Relaxed structures: Pm-3n V3Sn(111) on P63mc BeO(10-10)

2 cells of V3Sn(111) on 7 of BeO(10-10), with [10-1] along [2-423]; the film is strained by +2.1% and −4.3% in the plane and +1.8% along its normal. The learned potential PET-MAD placed the film on the substrate, for up to three pairs of terminations. DFT then relaxed up to 6 Å on each side of the interface, with the rest of the substrate held and the rest of the film rigid, and the same atoms of each slab alone.

The interface (98 Be, 98 O, 18 Sn and 54 V atoms), relaxed in r2SCAN+rVV10:
268
Lattice="-5.3774 4.3662 0 -8.0661 -8.7324 0 0 0 43.2" pbc="T T F"
O -10.756 -5.989 7.254
O -8.067 -5.989 7.254
O -10.756 -1.623 7.254
O -8.067 -1.623 7.254
O -5.379 -1.623 7.254
O -2.69 -1.623 7.254
O -5.379 2.743 7.254
Be -10.756 -4.506 7.477
Be -8.068 -4.506 7.477
Be -5.379 -4.506 7.477
Be -8.068 -0.14 7.477
Be -5.379 -0.14 7.477
Be -2.69 -0.14 7.477
Be -5.379 4.226 7.477
Be -9.411 -6.535 7.888
Be -6.723 -6.535 7.888
Be -9.411 -2.169 7.888
Be -6.723 -2.169 7.888
Be -4.034 -2.169 7.888
Be -6.723 2.197 7.888
Be -4.034 2.197 7.888
O -12.101 -3.828 7.954
O -9.412 -3.828 7.954
O -6.724 -3.828 7.954
O -4.035 -3.828 7.954
O -6.724 0.538 7.954
O -4.035 0.538 7.954
O -1.346 0.538 7.954
O -9.412 -6.01 9.546
O -6.723 -6.01 9.546
O -9.412 -1.644 9.546
O -6.723 -1.644 9.546
O -4.034 -1.644 9.546
O -6.723 2.722 9.546
O -4.034 2.722 9.546
Be -12.099 -4.381 9.578
Be -9.41 -4.381 9.578
Be -6.722 -4.381 9.578
Be -9.41 -0.015 9.578
Be -6.722 -0.015 9.578
Be -4.033 -0.015 9.578
Be -1.344 -0.015 9.578
O -8.066 -8.195 10.305
Be -10.755 -6.539 10.298
Be -8.066 -6.539 10.298
O -10.755 -3.829 10.305
O -8.066 -3.829 10.305
O -5.377 -3.829 10.305
Be -10.755 -2.173 10.298
Be -8.066 -2.173 10.298
Be -5.378 -2.173 10.298
Be -2.689 -2.173 10.298
O -8.066 0.537 10.305
O -5.377 0.537 10.305
O -2.689 0.537 10.305
Be -5.378 2.193 10.298
O -10.755 -6.016 11.86
O -8.066 -6.016 11.86
Be -10.755 -4.366 11.86
Be -8.066 -4.366 11.86
Be -5.377 -4.366 11.86
O -10.755 -1.65 11.86
O -8.066 -1.65 11.86
O -5.377 -1.65 11.86
O -2.689 -1.65 11.86
Be -8.066 0 11.86
Be -5.377 0 11.86
Be -2.689 0 11.86
Be 0 0 11.86
O -5.377 2.716 11.86
Be -9.41 -6.55 12.636
Be -6.722 -6.549 12.636
O -12.099 -3.833 12.636
O -9.41 -3.833 12.636
O -6.722 -3.833 12.636
O -4.033 -3.833 12.636
Be -9.41 -2.183 12.636
Be -6.722 -2.183 12.636
Be -4.033 -2.183 12.636
O -6.722 0.533 12.636
O -4.033 0.533 12.636
O -1.344 0.533 12.636
Be -6.722 2.183 12.636
Be -4.033 2.183 12.636
O -9.41 -6.016 14.188
O -6.722 -6.016 14.188
Be -12.099 -4.366 14.188
Be -9.41 -4.366 14.188
Be -6.722 -4.366 14.188
Be -4.033 -4.366 14.188
O -9.41 -1.65 14.188
O -6.722 -1.65 14.188
O -4.033 -1.65 14.188
Be -6.722 0 14.188
Be -4.033 0 14.188
Be -1.344 0 14.188
O -6.722 2.716 14.188
O -4.033 2.716 14.188
O -8.066 -8.2 14.964
Be -8.066 -6.549 14.964
O -10.755 -3.833 14.964
O -8.066 -3.833 14.964
O -5.377 -3.833 14.964
Be -10.755 -2.183 14.964
Be -8.066 -2.183 14.964
Be -5.377 -2.183 14.964
Be -2.689 -2.183 14.964
O -8.066 0.533 14.964
O -5.377 0.533 14.964
O -2.689 0.533 14.964
Be -5.377 2.183 14.964
Be -2.689 2.183 14.964
O -10.755 -6.016 16.516
O -8.066 -6.016 16.516
Be -10.755 -4.366 16.516
Be -8.066 -4.366 16.516
Be -5.377 -4.366 16.516
O -10.755 -1.65 16.516
O -8.066 -1.65 16.516
O -5.377 -1.65 16.516
O -2.689 -1.65 16.516
Be -8.066 0 16.516
Be -5.377 0 16.516
Be -2.689 0 16.516
Be 0 0 16.516
O -5.377 2.716 16.516
Be -9.41 -6.55 17.293
Be -6.722 -6.549 17.293
O -12.099 -3.833 17.293
O -9.41 -3.833 17.293
O -6.722 -3.833 17.293
O -4.033 -3.833 17.293
Be -9.41 -2.183 17.293
Be -6.722 -2.183 17.293
Be -4.033 -2.183 17.293
O -6.722 0.533 17.293
O -4.033 0.533 17.293
O -1.344 0.533 17.293
Be -6.722 2.183 17.293
Be -4.033 2.183 17.293
O -9.421 -6.013 18.842
O -6.733 -6.012 18.832
Be -12.098 -4.363 18.837
Be -6.727 -4.366 18.84
Be -4.037 -4.363 18.848
O -9.414 -1.647 18.837
O -6.705 -1.647 18.835
Be -6.707 -0.001 18.848
Be -1.353 0.004 18.843
O -4.034 2.711 18.848
Be -9.419 -4.362 18.85
O -4.016 -1.653 18.875
Be -4.023 -0.002 18.861
O -6.731 2.714 18.858
O -8.074 -8.188 19.573
Be -10.747 -6.544 19.622
Be -8.076 -6.537 19.606
O -10.768 -3.824 19.616
O -8.066 -3.835 19.605
O -5.389 -3.832 19.619
Be -10.775 -2.186 19.595
Be -8.057 -2.201 19.574
Be -5.372 -2.194 19.625
O -8.054 0.544 19.612
O -5.361 0.517 19.64
Be -5.384 2.163 19.599
Be -2.676 -2.189 19.652
O -2.684 0.527 19.652
Be -8.082 -8.707 21.104
O -8.032 -1.665 21.091
O -10.81 -1.644 21.141
Be -8.03 -0.042 21.139
O -5.391 2.732 21.133
O -10.752 -5.953 21.192
O -8.094 -5.968 21.159
Be -5.42 -4.391 21.189
Be -10.799 -4.299 21.224
Be -8.075 -4.345 21.196
O -5.343 -1.689 21.217
Be -5.319 -0.026 21.236
O -2.666 -1.661 21.346
Be -2.661 0.02 21.259
Be -9.425 -2.139 21.823
Be -4.053 2.226 21.797
Be -9.398 -6.519 21.947
Be -6.769 -6.542 21.917
O -4.021 -3.942 21.863
O -12.201 -3.758 21.895
O -9.42 -3.73 21.879
Be -6.747 -2.274 21.913
Be -4.036 -2.346 21.944
O -6.689 0.481 21.924
O -1.3 0.604 21.905
O -6.742 -3.849 21.986
O -3.99 0.643 21.97
Be -6.614 2.094 22.019
V -8.236 -8.237 23.666
V -9.093 -3.432 23.832
V -9.262 -0.441 23.758
V -6.832 -0.389 23.759
V -3.456 1.161 23.948
V -2.426 -1.356 24.124
V -6.99 -4.109 24.227
Sn -11.196 -4.899 24.442
Sn -4.871 -2.361 24.481
V -8.681 -5.991 24.899
V -5.578 2.736 24.936
V -10.981 -2.003 24.991
V -4.433 0.204 25.308
V -7.607 0.746 25.346
Sn -8.322 -1.849 25.857
Sn -1.693 0.489 25.946
V -12.476 -3.565 26.486
V -9.584 -4.174 26.553
V -4.769 -4.165 26.559
V -2.922 -1.879 26.587
V -5.807 -1.247 26.727
V -3.473 2.444 26.708
Sn -7.161 -5.303 27.157
Sn -5.876 1.343 27.357
V -10.168 -2.153 27.923
V -9.492 -6.531 28.007
V -8.194 -0.055 27.976
V -3.517 0.043 28.023
V -7.143 -2.729 28.13
V -5.759 3.881 28.105
Sn -11.21 -4.54 28.737
Sn -4.495 -2.42 28.746
V -8.568 -4.253 29.44
V -7.224 2.296 29.44
V -7.565 -6.915 29.464
V -5.563 -4.785 29.477
V -6.22 -0.366 29.464
V -4.219 1.764 29.477
Sn -8.55 -1.643 30.186
Sn -1.828 0.54 30.186
V -10.884 -2.852 30.821
V -6.233 -2.878 30.817
V -4.163 -0.669 30.821
V -4.889 3.671 30.817
V -9.87 -5.616 30.874
V -8.526 0.933 30.874
Sn -7.237 -5.269 31.641
Sn -5.893 1.28 31.641
V -9.935 -0.645 32.329
V -3.213 1.538 32.329
V -8.327 -7.657 32.387
V -8.924 -3.236 32.366
V -6.983 -1.107 32.387
V -2.202 -1.053 32.366
Sn -11.293 -4.536 32.853
Sn -4.571 -2.352 32.853
V -5.95 -6.382 33.846
V -8.965 -5.697 33.802
V -6.798 -3.607 33.789
V -4.605 0.167 33.846
V -7.621 0.852 33.802
V -5.454 2.942 33.789
Sn -8.602 -1.615 34.618
Sn -1.881 0.568 34.618
V -9.738 -4.063 35.005
V -4.92 -3.883 35.042
V -12.562 -3.539 35.008
V -3.016 -1.88 35.005
V -5.841 -1.356 35.008
V -3.575 2.666 35.042
Sn -7.272 -5.2 36.029
Sn -5.928 1.349 36.029

The strained slab of Pm-3n V3Sn(111) alone (18 Sn and 54 V atoms), relaxed in r2SCAN+rVV10:
72
Lattice="-5.3774 4.3662 0 -8.0661 -8.7324 0 0 0 25.6" pbc="T T F"
V -8.326 -7.9 6.747
V -8.878 -3.145 6.708
V -6.982 -1.351 6.747
V -2.156 -0.962 6.708
V -9.525 -0.72 6.718
V -2.804 1.463 6.718
Sn -11.193 -4.589 6.982
Sn -4.472 -2.406 6.982
V -8.857 -5.918 7.936
V -6.895 -3.685 7.876
V -7.513 0.632 7.936
V -5.551 2.864 7.876
V -11.022 -1.941 7.966
V -4.3 0.242 7.966
Sn -8.464 -1.725 8.924
Sn -1.742 0.458 8.924
V -12.525 -3.557 9.247
V -5.803 -1.374 9.247
V -9.596 -4.138 9.315
V -4.849 -4.048 9.276
V -2.874 -1.955 9.315
V -3.505 2.502 9.276
Sn -7.173 -5.313 10.075
Sn -5.828 1.236 10.075
V -9.488 -6.508 10.854
V -7.111 -2.745 10.94
V -10.231 -2.178 10.852
V -8.144 0.041 10.854
V -3.509 0.005 10.852
V -5.766 3.805 10.94
Sn -11.229 -4.581 11.513
Sn -4.507 -2.397 11.513
V -8.567 -4.27 12.235
V -7.223 2.279 12.235
V -7.564 -6.932 12.259
V -5.562 -4.802 12.273
V -6.219 -0.383 12.259
V -4.218 1.748 12.273
Sn -8.549 -1.66 12.982
Sn -1.827 0.523 12.982
V -10.883 -2.869 13.616
V -6.233 -2.895 13.613
V -4.162 -0.686 13.616
V -4.888 3.655 13.613
V -9.869 -5.633 13.669
V -8.525 0.916 13.669
Sn -7.236 -5.286 14.436
Sn -5.892 1.263 14.436
V -9.934 -0.662 15.125
V -3.212 1.521 15.125
V -8.326 -7.673 15.182
V -8.923 -3.253 15.161
V -6.982 -1.124 15.182
V -2.201 -1.07 15.161
Sn -11.292 -4.552 15.649
Sn -4.57 -2.369 15.649
V -5.949 -6.399 16.641
V -8.964 -5.714 16.598
V -6.797 -3.624 16.585
V -4.604 0.15 16.641
V -7.62 0.835 16.598
V -5.453 2.926 16.585
Sn -8.602 -1.632 17.414
Sn -1.88 0.551 17.414
V -9.737 -4.08 17.801
V -4.919 -3.9 17.838
V -12.561 -3.556 17.804
V -3.015 -1.897 17.801
V -5.84 -1.373 17.804
V -3.574 2.65 17.838
Sn -7.271 -5.217 18.825
Sn -5.927 1.333 18.825

The interface (98 Be, 98 O, 18 Sn and 54 V atoms), relaxed in r2SCAN+rVV10:
268
Lattice="-5.3774 4.3662 0 -8.0661 -8.7324 0 0 0 43.2" pbc="T T F"
O -10.756 -5.989 7.486
O -8.067 -5.989 7.486
O -10.756 -1.623 7.486
O -8.067 -1.623 7.486
O -5.379 -1.623 7.486
O -2.69 -1.623 7.486
O -5.379 2.743 7.486
Be -10.756 -4.506 7.708
Be -8.068 -4.506 7.708
Be -5.379 -4.506 7.708
Be -8.068 -0.14 7.708
Be -5.379 -0.14 7.708
Be -2.69 -0.14 7.708
Be -5.379 4.226 7.708
Be -9.411 -6.535 8.12
Be -6.723 -6.535 8.12
Be -9.411 -2.169 8.12
Be -6.723 -2.169 8.12
Be -4.034 -2.169 8.12
Be -6.723 2.197 8.12
Be -4.034 2.197 8.12
O -12.101 -3.828 8.185
O -9.412 -3.828 8.185
O -6.724 -3.828 8.185
O -4.035 -3.828 8.185
O -6.724 0.538 8.185
O -4.035 0.538 8.185
O -1.346 0.538 8.185
O -9.412 -6.01 9.778
O -6.723 -6.01 9.778
Be -12.099 -4.381 9.809
Be -9.41 -4.381 9.809
Be -6.722 -4.381 9.809
O -9.412 -1.644 9.778
O -6.723 -1.644 9.778
O -4.034 -1.644 9.778
Be -9.41 -0.015 9.809
Be -6.722 -0.015 9.809
Be -4.033 -0.015 9.809
Be -1.344 -0.015 9.809
O -6.723 2.722 9.778
O -4.034 2.722 9.778
O -8.066 -8.195 10.536
Be -10.755 -6.539 10.53
Be -8.066 -6.539 10.53
O -10.755 -3.829 10.536
O -8.066 -3.829 10.536
O -5.377 -3.829 10.536
Be -10.755 -2.173 10.53
Be -8.066 -2.173 10.53
Be -5.378 -2.173 10.53
Be -2.689 -2.173 10.53
O -8.066 0.537 10.536
O -5.377 0.537 10.536
O -2.689 0.537 10.536
Be -5.378 2.193 10.53
O -10.755 -6.016 12.091
O -8.066 -6.016 12.091
Be -10.755 -4.366 12.091
Be -8.066 -4.366 12.091
Be -5.377 -4.366 12.091
O -10.755 -1.65 12.091
O -8.066 -1.65 12.091
O -5.377 -1.65 12.091
O -2.689 -1.65 12.091
Be -8.066 0 12.091
Be -5.377 0 12.091
Be -2.689 0 12.091
Be 0 0 12.091
O -5.377 2.716 12.091
Be -9.41 -6.55 12.867
Be -6.722 -6.549 12.867
O -12.099 -3.833 12.867
O -9.41 -3.833 12.867
O -6.722 -3.833 12.867
O -4.033 -3.833 12.867
Be -9.41 -2.183 12.867
Be -6.722 -2.183 12.867
Be -4.033 -2.183 12.867
O -6.722 0.533 12.867
O -4.033 0.533 12.867
O -1.344 0.533 12.867
Be -6.722 2.183 12.867
Be -4.033 2.183 12.867
O -9.41 -6.016 14.419
O -6.722 -6.016 14.419
Be -12.099 -4.366 14.419
Be -9.41 -4.366 14.419
Be -6.722 -4.366 14.419
Be -4.033 -4.366 14.419
O -9.41 -1.65 14.419
O -6.722 -1.65 14.419
O -4.033 -1.65 14.419
Be -6.722 0 14.419
Be -4.033 0 14.419
Be -1.344 0 14.419
O -6.722 2.716 14.419
O -4.033 2.716 14.419
O -8.066 -8.2 15.195
Be -8.066 -6.549 15.195
O -10.755 -3.833 15.195
O -8.066 -3.833 15.195
O -5.377 -3.833 15.195
Be -10.755 -2.183 15.195
Be -8.066 -2.183 15.195
Be -5.377 -2.183 15.195
Be -2.689 -2.183 15.195
O -8.066 0.533 15.195
O -5.377 0.533 15.195
O -2.689 0.533 15.195
Be -5.377 2.183 15.195
Be -2.689 2.183 15.195
O -10.755 -6.016 16.748
O -8.066 -6.016 16.748
Be -10.755 -4.366 16.748
Be -8.066 -4.366 16.748
Be -5.377 -4.366 16.748
O -10.755 -1.65 16.748
O -8.066 -1.65 16.748
O -5.377 -1.65 16.748
O -2.689 -1.65 16.748
Be -8.066 0 16.748
Be -5.377 0 16.748
Be -2.689 0 16.748
Be 0 0 16.748
O -5.377 2.716 16.748
Be -9.41 -6.55 17.524
Be -6.722 -6.549 17.524
O -12.099 -3.833 17.524
O -9.41 -3.833 17.524
O -6.722 -3.833 17.524
O -4.033 -3.833 17.524
Be -9.41 -2.183 17.524
Be -6.722 -2.183 17.524
Be -4.033 -2.183 17.524
O -6.722 0.533 17.524
O -4.033 0.533 17.524
O -1.344 0.533 17.524
Be -6.722 2.183 17.524
Be -4.033 2.183 17.524
O -9.409 -6.007 19.073
O -6.718 -6.014 19.08
Be -12.097 -4.359 19.082
Be -9.4 -4.355 19.085
Be -6.725 -4.36 19.086
Be -4.027 -4.355 19.089
O -6.73 -1.653 19.067
O -4.027 -1.651 19.073
O -9.407 -1.647 19.092
Be -6.72 0.004 19.079
Be -4.037 0.006 19.09
Be -1.357 0.006 19.078
O -6.725 2.723 19.074
O -4.037 2.725 19.081
O -8.066 -8.189 19.819
Be -8.06 -6.553 19.819
O -5.395 -3.84 19.835
Be -5.377 -2.192 19.811
O -8.047 0.532 19.843
O -5.393 0.542 19.849
O -2.696 0.546 19.834
Be -5.399 2.177 19.841
Be -2.693 2.175 19.814
O -10.731 -3.817 19.855
O -8.066 -3.826 19.887
Be -10.751 -2.178 19.851
Be -8.059 -2.185 19.851
Be -2.679 -2.183 19.858
O -5.386 -1.645 21.337
O -10.747 -5.96 21.41
O -8.076 -5.983 21.398
Be -5.343 -4.359 21.438
Be -10.724 -4.322 21.431
O -2.674 -1.632 21.437
Be -8.076 0.003 21.442
Be -0.054 0.015 21.4
O -5.403 2.735 21.417
Be -8.063 -4.349 21.494
O -8.045 -1.666 21.454
O -10.758 -1.645 21.455
Be -5.37 0.017 21.458
Be -2.701 0.028 21.491
Be -9.421 -6.626 21.963
O -12.104 -3.777 22.044
O -4.024 -3.819 22.039
Be -4.037 2.136 21.982
Be -6.754 -6.556 22.132
Be -6.679 -2.26 22.09
Be -4.018 -2.278 22.052
Be -9.403 -2.194 22.117
O -4.053 0.626 22.109
O -1.344 0.605 22.088
O -6.7 -3.848 22.227
O -6.746 0.522 22.231
Be -6.731 2.131 22.215
O -9.396 -3.767 22.278
Sn -12.129 -4.348 24.132
Sn -5.136 -1.69 24.204
V -6.68 -4.321 24.298
V -7.027 0.537 24.305
V -9.007 -3.878 24.412
V -5.108 1.922 24.733
V -8.32 -6.376 24.834
V -2.415 -1.588 24.761
Sn -9.338 -1.123 25.015
Sn -2.566 1.059 25.335
V -6.987 -2.412 25.909
V -6.357 -6.755 25.953
V -10.468 -5.047 26.082
V -3.815 -2.92 26.151
V -0.326 -0.32 26.159
V -4.888 -0.081 26.19
Sn -7.899 -4.703 26.824
Sn -6.662 1.674 26.921
V -9.703 -2.724 27.315
V -5.247 -4.499 27.35
V -7.794 -0.723 27.389
V -4.008 2.094 27.444
V -8.984 -7.112 27.488
V -2.946 -0.667 27.506
Sn -12.007 -4.024 28.156
Sn -5.366 -1.866 28.154
V -9.653 -5.251 28.872
V -7.658 -3.086 28.925
V -3.002 -3.086 28.944
V -0.903 -0.899 28.93
V -6.617 -5.796 28.95
V -5.266 0.723 29.018
Sn -9.374 -1.125 29.619
Sn -2.653 1.058 29.619
V -8.044 -7.372 30.325
V -5.696 -3.484 30.349
V -6.7 -0.822 30.325
V -4.352 3.065 30.349
V -10.417 -3.537 30.362
V -3.695 -1.354 30.362
Sn -8.026 -4.761 31.072
Sn -6.681 1.788 31.072
V -10.351 -5.96 31.682
V -5.732 -6.002 31.663
V -3.63 -3.776 31.682
V -7.992 -2.196 31.729
V -1.271 -0.013 31.729
V -4.387 0.548 31.663
Sn -12.095 -4.021 32.523
Sn -5.373 -1.838 32.523
V -8.376 -6.338 33.291
V -6.479 -4.208 33.31
V -9.409 -3.808 33.262
V -2.687 -1.625 33.262
V -7.032 0.211 33.291
V -5.135 2.341 33.31
Sn -9.442 -1.116 33.652
Sn -2.72 1.067 33.652
V -6.245 -6.756 34.713
V -10.804 -5.17 34.707
V -4.082 -2.986 34.707
V -7.16 -2.266 34.673
V -4.9 -0.207 34.713
V -0.439 -0.083 34.673
Sn -8.072 -4.755 35.623
Sn -6.728 1.794 35.623
V -9.192 -7.274 35.782
V -5.263 -4.41 35.794
V -9.863 -2.632 35.825
V -7.848 -0.725 35.782
V -3.142 -0.449 35.825
V -3.918 2.139 35.794

The strained slab of Pm-3n V3Sn(111) alone (18 Sn and 54 V atoms), relaxed in r2SCAN+rVV10:
72
Lattice="-5.3774 4.3662 0 -8.0661 -8.7324 0 0 0 25.6" pbc="T T F"
Sn -11.919 -3.955 6.888
Sn -5.197 -1.772 6.888
V -9.047 -3.704 7.728
V -2.326 -1.521 7.728
V -5.087 2.268 7.75
V -8.367 -6.178 7.777
V -6.431 -4.282 7.75
V -7.022 0.372 7.776
Sn -9.314 -1.038 8.209
Sn -2.593 1.145 8.209
V -6.343 -6.613 9.016
V -6.944 -2.363 8.977
V -0.223 -0.18 8.977
V -4.999 -0.064 9.016
V -10.507 -4.936 9.067
V -3.785 -2.752 9.067
Sn -7.945 -4.679 9.956
Sn -6.6 1.87 9.956
V -5.287 -4.36 10.402
V -9.694 -2.681 10.438
V -2.972 -0.498 10.438
V -3.943 2.189 10.402
V -9.044 -7.098 10.452
V -7.7 -0.549 10.452
Sn -12.032 -3.93 11.164
Sn -5.311 -1.747 11.164
V -9.698 -5.156 11.923
V -2.976 -2.973 11.923
V -7.625 -2.946 11.942
V -0.903 -0.763 11.942
V -6.593 -5.719 12.003
V -5.248 0.83 12.003
Sn -9.363 -1.01 12.627
Sn -2.642 1.173 12.627
V -8.033 -7.256 13.333
V -6.689 -0.707 13.333
V -10.406 -3.422 13.37
V -5.685 -3.369 13.357
V -3.684 -1.239 13.37
V -4.341 3.18 13.357
Sn -8.014 -4.646 14.079
Sn -6.67 1.903 14.079
V -5.721 -5.886 14.671
V -10.34 -5.844 14.69
V -3.619 -3.661 14.69
V -7.981 -2.081 14.737
V -1.26 0.102 14.737
V -4.376 0.663 14.671
Sn -12.084 -3.906 15.531
Sn -5.362 -1.723 15.531
V -8.365 -6.223 16.299
V -6.468 -4.093 16.318
V -9.398 -3.693 16.27
V -2.676 -1.51 16.27
V -7.021 0.327 16.299
V -5.124 2.457 16.318
Sn -9.431 -1 16.659
Sn -2.709 1.183 16.659
V -6.234 -6.641 17.721
V -10.793 -5.054 17.715
V -4.071 -2.871 17.715
V -7.149 -2.151 17.681
V -4.889 -0.092 17.721
V -0.427 0.033 17.681
Sn -8.061 -4.64 18.631
Sn -6.717 1.909 18.631
V -9.181 -7.159 18.79
V -5.252 -4.295 18.801
V -9.852 -2.517 18.833
V -7.837 -0.609 18.79
V -3.131 -0.334 18.833
V -3.907 2.255 18.801
